Relaxed structures from a DFT study of interstitial O at the 1/2⟨111⟩ edge dislocation in Mo (Im-3m)

They can include metastable forms and reference structures, such as a clean host or a free molecule. Learned potentials proposed many of the starting structures, and made any amorphous part.

The defect in the dipole's cell (Mo609O), relaxed in PBEsol with the first 430 atoms held:
610
Lattice="39.4671 0 0 0.48 30.9928 -2.5555 0 0 7.6665" pbc="T T T"
Mo 0.737 15.525 -1.279
Mo 19.166 15.548 -1.276
Mo 3.352 15.666 -1.283
Mo 16.553 15.688 -1.271
Mo 5.978 15.79 -1.285
Mo 13.926 15.808 -1.269
Mo 8.623 15.868 -1.281
Mo 11.278 15.875 -1.274
Mo 19.305 20.083 -1.265
Mo 3.249 20.169 -1.292
Mo 16.651 20.191 -1.264
Mo 5.921 20.255 -1.288
Mo 8.605 20.305 -1.281
Mo 11.294 20.31 -1.274
Mo 13.979 20.27 -1.267
Mo 19.516 24.539 -1.283
Mo 3.116 24.606 -1.279
Mo 16.776 24.633 -1.279
Mo 5.853 24.684 -1.278
Mo 8.585 24.732 -1.278
Mo 11.314 24.739 -1.277
Mo 14.043 24.704 -1.277
Mo 19.711 28.874 -1.284
Mo 2.982 28.958 -1.275
Mo 16.897 29.002 -1.282
Mo 5.782 29.067 -1.276
Mo 8.563 29.141 -1.276
Mo 14.105 29.103 -1.283
Mo 11.332 29.156 -1.281
Mo 7.921 9.15 -0.061
Mo 0.536 0.027 -0.001
Mo 17.433 0.123 -0.001
Mo 3.369 0.162 -0.002
Mo 6.193 0.287 -0.003
Mo 14.602 0.259 -0.001
Mo 8.998 0.365 -0.001
Mo 11.792 0.355 -0.001
Mo 26 4.092 0.002
Mo 28.751 4.053 -0.001
Mo 31.499 4.063 -0.003
Mo 34.255 4.121 -0.004
Mo 23.237 4.174 0.003
Mo 37.024 4.211 -0.005
Mo 0.342 4.321 -0.009
Mo 20.457 4.281 0.006
Mo 3.151 4.448 -0.015
Mo 17.654 4.41 0.012
Mo 6.005 4.602 -0.018
Mo 14.806 4.567 0.015
Mo 11.882 4.737 0
Mo 8.942 4.756 -0.001
Mo 26.061 8.509 -0.007
Mo 28.769 8.474 -0.003
Mo 31.477 8.481 0.001
Mo 34.185 8.527 0.005
Mo 23.36 8.578 -0.009
Mo 36.887 8.604 0.007
Mo 20.668 8.673 -0.008
Mo 39.581 8.703 0.005
Mo 2.783 8.817 0
Mo 17.996 8.785 -0.003
Mo 15.368 8.926 0.015
Mo 5.402 8.957 -0.021
Mo 10.372 9.237 0.008
Mo 28.786 12.909 -0.006
Mo 31.459 12.915 0.003
Mo 26.12 12.958 -0.013
Mo 34.122 12.977 0.009
Mo 23.472 13.054 -0.015
Mo 36.768 13.08 0.011
Mo 20.845 13.179 -0.012
Mo 39.395 13.207 0.009
Mo 2.541 13.349 0.006
Mo 18.233 13.32 -0.008
Mo 5.145 13.5 0.004
Mo 15.631 13.474 -0.004
Mo 7.76 13.626 0.002
Mo 13.021 13.609 -0.001
Mo 10.391 13.67 0
Mo 20.969 17.727 0.007
Mo 2.426 17.883 -0.013
Mo 18.353 17.864 0.012
Mo 5.066 17.995 -0.012
Mo 15.719 17.981 0.014
Mo 7.724 18.072 -0.007
Mo 10.396 18.096 0.002
Mo 13.065 18.064 0.01
Mo 2.286 22.367 -0.008
Mo 15.813 22.448 0.007
Mo 18.508 22.36 0.006
Mo 4.986 22.452 -0.007
Mo 7.693 22.509 -0.004
Mo 10.401 22.529 0.001
Mo 13.109 22.507 0.004
Mo 2.124 26.756 0.004
Mo 18.688 26.756 -0.007
Mo 4.898 26.854 0.002
Mo 7.657 26.924 0.001
Mo 10.407 26.95 0
Mo 13.156 26.926 -0.003
Mo 15.914 26.857 -0.004
Mo 21.696 30.924 -0.001
Mo 12.836 9.119 0.058
Mo 4.847 6.682 1.25
Mo 7.726 6.818 1.226
Mo 22.242 2.038 1.281
Mo 36.157 2.006 1.274
Mo 38.969 2.127 1.272
Mo 19.421 2.17 1.283
Mo 2.33 2.26 1.269
Mo 16.58 2.319 1.285
Mo 5.179 2.408 1.269
Mo 8.033 2.543 1.271
Mo 13.721 2.477 1.281
Mo 10.875 2.571 1.279
Mo 25.12 6.316 1.276
Mo 27.85 6.268 1.276
Mo 30.578 6.262 1.276
Mo 33.309 6.298 1.277
Mo 22.385 6.396 1.278
Mo 36.044 6.367 1.277
Mo 19.643 6.496 1.283
Mo 38.785 6.46 1.275
Mo 2.066 6.567 1.267
Mo 16.886 6.612 1.296
Mo 14.068 6.742 1.31
Mo 11.056 6.852 1.3
Mo 27.882 10.699 1.27
Mo 30.571 10.69 1.277
Mo 33.258 10.725 1.284
Mo 22.534 10.842 1.262
Mo 25.2 10.752 1.264
Mo 35.934 10.801 1.29
Mo 38.594 10.906 1.29
Mo 1.764 11.03 1.288
Mo 19.887 10.957 1.265
Mo 17.268 11.093 1.27
Mo 4.369 11.178 1.281
Mo 14.681 11.264 1.281
Mo 6.945 11.353 1.271
Mo 12.107 11.42 1.286
Mo 9.524 11.462 1.274
Mo 22.646 15.356 1.27
Mo 38.463 15.43 1.279
Mo 20.036 15.499 1.276
Mo 1.608 15.573 1.275
Mo 17.425 15.642 1.284
Mo 4.225 15.71 1.271
Mo 6.857 15.822 1.271
Mo 14.804 15.772 1.287
Mo 9.509 15.879 1.276
Mo 12.163 15.86 1.284
Mo 20.184 20.042 1.288
Mo 1.477 20.097 1.264
Mo 4.138 20.201 1.263
Mo 14.872 20.248 1.29
Mo 17.538 20.157 1.291
Mo 6.814 20.276 1.27
Mo 9.502 20.311 1.276
Mo 12.19 20.302 1.284
Mo 4.029 24.635 1.277
Mo 17.689 24.604 1.276
Mo 6.765 24.704 1.276
Mo 9.495 24.739 1.278
Mo 12.223 24.732 1.278
Mo 14.953 24.684 1.278
Mo 20.653 28.828 1.27
Mo 1.106 28.876 1.282
Mo 3.917 28.997 1.28
Mo 17.833 28.961 1.272
Mo 6.712 29.097 1.28
Mo 12.255 29.145 1.275
Mo 15.033 29.074 1.272
Mo 9.486 29.154 1.278
Mo 37.95 4.246 2.55
Mo 1.275 4.361 2.545
Mo 4.096 4.495 2.539
Mo 6.971 4.659 2.537
Mo 26.964 8.493 2.55
Mo 21.564 8.639 2.547
Mo 24.26 8.552 2.547
Mo 6.254 9.014 2.521
Mo 8.748 9.203 2.507
Mo 27.007 12.936 2.544
Mo 24.353 13.019 2.54
Mo 21.718 13.135 2.542
Mo 19.102 13.271 2.546
Mo 0.676 17.796 2.544
Mo 3.303 17.923 2.542
Mo 5.95 18.025 2.544
Mo 3.185 22.398 2.547
Mo 5.887 22.475 2.549
Mo 19.617 26.718 2.547
Mo 1.48 0.072 2.554
Mo 18.378 0.075 2.554
Mo 4.312 0.206 2.554
Mo 15.544 0.216 2.554
Mo 7.13 0.321 2.553
Mo 12.727 0.331 2.556
Mo 9.93 0.373 2.554
Mo 24.16 4.143 2.558
Mo 26.917 4.074 2.557
Mo 29.666 4.051 2.554
Mo 32.417 4.078 2.552
Mo 35.176 4.148 2.552
Mo 21.386 4.243 2.561
Mo 18.592 4.365 2.566
Mo 15.761 4.51 2.57
Mo 12.871 4.684 2.567
Mo 9.923 4.78 2.555
Mo 29.671 8.472 2.554
Mo 32.38 8.492 2.558
Mo 35.087 8.55 2.561
Mo 37.787 8.635 2.562
Mo 1.008 8.739 2.56
Mo 18.882 8.746 2.551
Mo 3.665 8.86 2.552
Mo 16.235 8.876 2.562
Mo 13.665 9.045 2.599
Mo 11.18 9.222 2.593
Mo 29.677 12.905 2.552
Mo 32.348 12.93 2.561
Mo 35.006 13.008 2.566
Mo 37.646 13.12 2.566
Mo 0.801 13.253 2.564
Mo 3.409 13.399 2.561
Mo 16.498 13.422 2.551
Mo 6.015 13.547 2.559
Mo 13.892 13.569 2.553
Mo 8.635 13.652 2.557
Mo 11.269 13.661 2.556
Mo 19.227 17.82 2.566
Mo 16.6 17.945 2.569
Mo 13.952 18.041 2.567
Mo 8.614 18.086 2.55
Mo 11.287 18.092 2.56
Mo 19.405 22.326 2.561
Mo 16.712 22.421 2.562
Mo 8.596 22.52 2.553
Mo 11.304 22.526 2.557
Mo 14.012 22.491 2.56
Mo 3.05 26.791 2.558
Mo 16.837 26.826 2.55
Mo 5.819 26.882 2.557
Mo 8.574 26.938 2.556
Mo 11.323 26.948 2.554
Mo 14.074 26.907 2.552
Mo 39.539 30.976 2.555
Mo 23.177 1.997 3.836
Mo 37.092 2.045 3.829
Mo 20.364 2.124 3.837
Mo 0.443 2.17 3.827
Mo 3.277 2.308 3.824
Mo 17.53 2.267 3.84
Mo 14.674 2.425 3.839
Mo 6.132 2.458 3.825
Mo 8.98 2.568 3.826
Mo 11.822 2.555 3.837
Mo 26.031 6.296 3.831
Mo 28.759 6.262 3.831
Mo 31.488 6.269 3.831
Mo 34.22 6.318 3.832
Mo 23.297 6.366 3.832
Mo 36.957 6.397 3.832
Mo 0.233 6.494 3.828
Mo 20.558 6.461 3.835
Mo 2.987 6.605 3.816
Mo 17.809 6.572 3.845
Mo 5.788 6.724 3.801
Mo 8.73 6.847 3.791
Mo 26.093 10.73 3.821
Mo 28.778 10.691 3.827
Mo 31.467 10.697 3.834
Mo 34.152 10.747 3.842
Mo 23.421 10.809 3.817
Mo 36.823 10.834 3.845
Mo 20.767 10.916 3.819
Mo 39.476 10.945 3.845
Mo 18.138 11.045 3.824
Mo 2.636 11.076 3.842
Mo 5.231 11.236 3.833
Mo 15.54 11.203 3.832
Mo 7.805 11.399 3.826
Mo 12.967 11.376 3.841
Mo 10.387 11.468 3.835
Mo 23.518 15.311 3.824
Mo 20.905 15.451 3.829
Mo 39.334 15.478 3.833
Mo 2.48 15.62 3.828
Mo 18.296 15.595 3.837
Mo 15.679 15.732 3.841
Mo 5.101 15.752 3.825
Mo 7.739 15.848 3.828
Mo 13.045 15.837 3.841
Mo 10.394 15.881 3.835
Mo 2.362 20.134 3.819
Mo 18.423 20.121 3.846
Mo 5.028 20.23 3.821
Mo 15.762 20.221 3.846
Mo 7.709 20.293 3.827
Mo 10.398 20.313 3.834
Mo 13.085 20.288 3.841
Mo 2.202 24.575 3.833
Mo 18.602 24.572 3.83
Mo 4.942 24.661 3.832
Mo 7.675 24.72 3.832
Mo 10.405 24.741 3.833
Mo 13.133 24.72 3.833
Mo 15.864 24.66 3.832
Mo 2.045 28.918 3.836
Mo 18.771 28.919 3.827
Mo 4.851 29.034 3.835
Mo 15.964 29.04 3.828
Mo 7.638 29.122 3.835
Mo 13.179 29.128 3.829
Mo 10.409 29.159 3.832
Mo 15.018 6.695 3.86
Mo 12.106 6.833 3.881
Mo 19.324 0.027 5.11
Mo 2.425 0.117 5.11
Mo 5.254 0.248 5.109
Mo 16.488 0.17 5.109
Mo 8.065 0.348 5.109
Mo 13.663 0.298 5.111
Mo 10.86 0.369 5.109
Mo 25.081 4.116 5.113
Mo 27.834 4.061 5.111
Mo 30.582 4.054 5.108
Mo 33.335 4.097 5.107
Mo 22.313 4.207 5.115
Mo 36.099 4.179 5.106
Mo 19.526 4.322 5.119
Mo 38.878 4.283 5.103
Mo 2.211 4.403 5.099
Mo 5.047 4.546 5.093
Mo 16.71 4.458 5.126
Mo 13.843 4.626 5.127
Mo 7.948 4.712 5.099
Mo 10.895 4.772 5.108
Mo 25.16 8.528 5.103
Mo 27.866 8.482 5.106
Mo 30.574 8.474 5.11
Mo 33.283 8.508 5.114
Mo 22.462 8.607 5.102
Mo 35.988 8.576 5.117
Mo 19.774 8.708 5.104
Mo 38.685 8.668 5.117
Mo 1.898 8.776 5.114
Mo 17.114 8.829 5.112
Mo 4.54 8.907 5.101
Mo 14.512 8.981 5.139
Mo 7.095 9.082 5.061
Mo 9.574 9.234 5.087
Mo 27.895 12.919 5.101
Mo 30.568 12.907 5.111
Mo 25.235 12.986 5.096
Mo 33.236 12.951 5.118
Mo 35.888 13.042 5.121
Mo 22.594 13.093 5.096
Mo 19.972 13.224 5.099
Mo 38.521 13.163 5.121
Mo 1.672 13.3 5.119
Mo 4.277 13.45 5.115
Mo 17.365 13.37 5.104
Mo 14.762 13.523 5.107
Mo 6.886 13.59 5.114
Mo 12.146 13.64 5.111
Mo 9.513 13.667 5.112
Mo 1.55 17.84 5.099
Mo 20.099 17.774 5.12
Mo 17.478 17.906 5.124
Mo 4.184 17.96 5.098
Mo 14.837 18.013 5.123
Mo 6.836 18.051 5.101
Mo 9.504 18.094 5.109
Mo 12.177 18.081 5.118
Mo 4.085 22.426 5.103
Mo 17.611 22.392 5.118
Mo 6.79 22.494 5.105
Mo 9.499 22.527 5.11
Mo 12.207 22.519 5.113
Mo 14.913 22.471 5.117
Mo 3.974 26.824 5.113
Mo 17.761 26.792 5.105
Mo 6.739 26.905 5.112
Mo 9.491 26.947 5.111
Mo 12.239 26.94 5.108
Mo 14.993 26.884 5.107
Mo 20.75 30.972 5.11
Mo 12.011 9.179 5.168
Mo 6.746 6.771 6.35
Mo 21.304 2.08 6.392
Mo 38.03 2.085 6.383
Mo 1.385 2.214 6.382
Mo 18.477 2.218 6.394
Mo 4.227 2.357 6.38
Mo 15.628 2.372 6.396
Mo 7.084 2.505 6.384
Mo 12.77 2.521 6.391
Mo 9.927 2.575 6.386
Mo 24.209 6.34 6.387
Mo 26.94 6.28 6.386
Mo 29.668 6.26 6.387
Mo 32.398 6.281 6.387
Mo 35.132 6.341 6.387
Mo 21.472 6.427 6.389
Mo 37.871 6.428 6.387
Mo 1.149 6.53 6.381
Mo 18.727 6.533 6.397
Mo 3.913 6.644 6.367
Mo 15.956 6.653 6.412
Mo 13.098 6.794 6.433
Mo 9.837 6.851 6.375
Mo 26.987 10.712 6.378
Mo 29.674 10.688 6.385
Mo 32.363 10.709 6.392
Mo 24.31 10.779 6.374
Mo 35.044 10.772 6.399
Mo 21.649 10.878 6.373
Mo 37.71 10.868 6.401
Mo 0.888 10.987 6.401
Mo 19.011 11 6.377
Mo 3.505 11.125 6.396
Mo 16.403 11.146 6.383
Mo 6.089 11.297 6.385
Mo 13.826 11.325 6.396
Mo 8.665 11.438 6.381
Mo 11.248 11.452 6.396
Mo 21.775 15.403 6.383
Mo 37.592 15.383 6.391
Mo 31.584 24.149 -1.452
Mo 29.685 19.522 -1.275
Mo 27.091 19.61 -1.281
Mo 32.26 19.62 -1.267
Mo 24.522 19.793 -1.269
Mo 34.839 19.774 -1.289
Mo 37.438 19.925 -1.296
Mo 21.927 19.95 -1.267
Mo 0.598 20.055 -1.294
Mo 27.824 24.123 -1.333
Mo 25.032 24.306 -1.299
Mo 34.341 24.284 -1.266
Mo 22.252 24.429 -1.286
Mo 37.112 24.399 -1.279
Mo 0.379 24.507 -1.281
Mo 28.264 28.413 -1.275
Mo 31.094 28.419 -1.263
Mo 25.399 28.577 -1.282
Mo 33.963 28.564 -1.28
Mo 22.542 28.737 -1.284
Mo 36.813 28.706 -1.278
Mo 39.638 28.837 -1.275
Mo 28.802 17.335 0.001
Mo 26.176 17.424 0.003
Mo 31.438 17.351 -0.001
Mo 34.054 17.461 -0.007
Mo 23.57 17.573 0.004
Mo 36.66 17.606 -0.009
Mo 39.27 17.749 -0.012
Mo 28.843 21.695 0
Mo 26.383 21.951 -0.015
Mo 33.817 21.991 0.011
Mo 23.82 22.121 0
Mo 36.418 22.141 -0.012
Mo 21.183 22.251 0.007
Mo 39.071 22.26 -0.012
Mo 30.151 26.145 -0.005
Mo 27.177 26.31 -0.004
Mo 33.152 26.369 0.003
Mo 24.296 26.499 -0.015
Mo 36.009 26.521 0.004
Mo 21.477 26.639 -0.011
Mo 38.811 26.646 0.002
Mo 30.145 30.616 0.001
Mo 27.356 30.658 0.001
Mo 32.943 30.681 -0.003
Mo 24.535 30.782 0.002
Mo 35.768 30.805 -0.002
Mo 38.599 30.935 -0.002
Mo 31.298 21.862 0.061
O 30.644 24.008 0.362
Mo 27.822 1.85 1.28
Mo 30.586 1.846 1.275
Mo 25.045 1.923 1.281
Mo 33.362 1.907 1.273
Mo 27.91 15.138 1.271
Mo 30.565 15.122 1.278
Mo 25.267 15.223 1.267
Mo 33.215 15.181 1.282
Mo 35.846 15.294 1.281
Mo 30.55 19.541 1.285
Mo 27.955 19.568 1.278
Mo 25.381 19.731 1.281
Mo 33.119 19.668 1.273
Mo 35.703 19.827 1.264
Mo 22.796 19.901 1.289
Mo 38.308 19.971 1.26
Mo 28.736 24.056 1.293
Mo 32.458 24.186 1.342
Mo 25.935 24.254 1.263
Mo 35.272 24.323 1.279
Mo 23.169 24.389 1.262
Mo 38.024 24.436 1.274
Mo 1.294 24.541 1.274
Mo 20.425 24.504 1.273
Mo 29.212 28.402 1.274
Mo 26.36 28.514 1.277
Mo 32.049 28.457 1.275
Mo 34.914 28.609 1.274
Mo 23.492 28.686 1.271
Mo 37.754 28.75 1.279
Mo 34.923 17.51 2.548
Mo 37.53 17.653 2.545
Mo 27.212 21.869 2.527
Mo 37.297 22.185 2.543
Mo 0.496 22.297 2.544
Mo 25.25 26.441 2.545
Mo 22.412 26.593 2.544
Mo 29.679 17.328 2.555
Mo 27.047 17.382 2.56
Mo 32.312 17.379 2.552
Mo 24.435 17.518 2.558
Mo 21.836 17.676 2.562
Mo 29.683 21.745 2.585
Mo 32.148 21.851 2.625
Mo 34.678 22.049 2.551
Mo 24.684 22.068 2.554
Mo 22.067 22.212 2.562
Mo 28.189 26.238 2.569
Mo 31.155 26.275 2.589
Mo 34.11 26.423 2.553
Mo 36.945 26.563 2.558
Mo 39.74 26.684 2.558
Mo 28.284 30.636 2.557
Mo 31.073 30.631 2.555
Mo 25.477 30.737 2.556
Mo 33.883 30.72 2.551
Mo 36.711 30.847 2.553
Mo 22.642 30.878 2.555
Mo 28.743 1.839 3.834
Mo 25.972 1.894 3.836
Mo 31.509 1.859 3.829
Mo 34.292 1.938 3.828
Mo 28.796 15.122 3.829
Mo 31.45 15.136 3.835
Mo 26.146 15.19 3.823
Mo 34.094 15.214 3.838
Mo 36.718 15.339 3.836
Mo 28.816 19.539 3.831
Mo 31.406 19.561 3.842
Mo 26.233 19.659 3.835
Mo 33.984 19.708 3.829
Mo 23.659 19.846 3.842
Mo 36.567 19.879 3.817
Mo 21.056 19.996 3.846
Mo 39.186 20.014 3.816
Mo 30.372 24.14 3.844
Mo 26.928 24.193 3.803
Mo 33.419 24.24 3.811
Mo 24.097 24.347 3.819
Mo 36.193 24.362 3.837
Mo 21.339 24.466 3.828
Mo 38.939 24.472 3.828
Mo 30.149 28.42 3.841
Mo 27.313 28.468 3.836
Mo 33.01 28.517 3.824
Mo 24.442 28.633 3.828
Mo 35.863 28.659 3.834
Mo 21.595 28.784 3.826
Mo 38.699 28.794 3.835
Mo 30.56 17.335 5.112
Mo 27.925 17.352 5.113
Mo 33.185 17.416 5.107
Mo 25.306 17.47 5.115
Mo 22.704 17.625 5.117
Mo 35.794 17.554 5.104
Mo 38.399 17.702 5.1
Mo 28.037 21.802 5.084
Mo 32.977 21.925 5.135
Mo 25.541 22.009 5.099
Mo 35.542 22.098 5.105
Mo 22.946 22.169 5.116
Mo 38.181 22.223 5.097
Mo 1.392 22.332 5.1
Mo 20.293 22.289 5.117
Mo 29.187 26.183 5.135
Mo 32.186 26.336 5.088
Mo 26.213 26.386 5.092
Mo 23.354 26.547 5.099
Mo 35.062 26.471 5.113
Mo 37.881 26.606 5.114
Mo 1.2 26.721 5.113
Mo 20.544 26.68 5.101
Mo 29.217 30.619 5.116
Mo 26.418 30.693 5.112
Mo 32.009 30.654 5.11
Mo 23.588 30.831 5.112
Mo 34.826 30.763 5.108
Mo 37.655 30.891 5.109
Mo 30.479 21.762 5.155
Mo 29.663 1.839 6.388
Mo 26.899 1.868 6.392
Mo 32.433 1.88 6.384
Mo 24.114 1.958 6.392
Mo 35.224 1.972 6.384
Mo 29.681 15.118 6.386
Mo 27.026 15.16 6.38
Mo 32.334 15.155 6.393
Mo 24.391 15.264 6.379
Mo 34.97 15.253 6.394
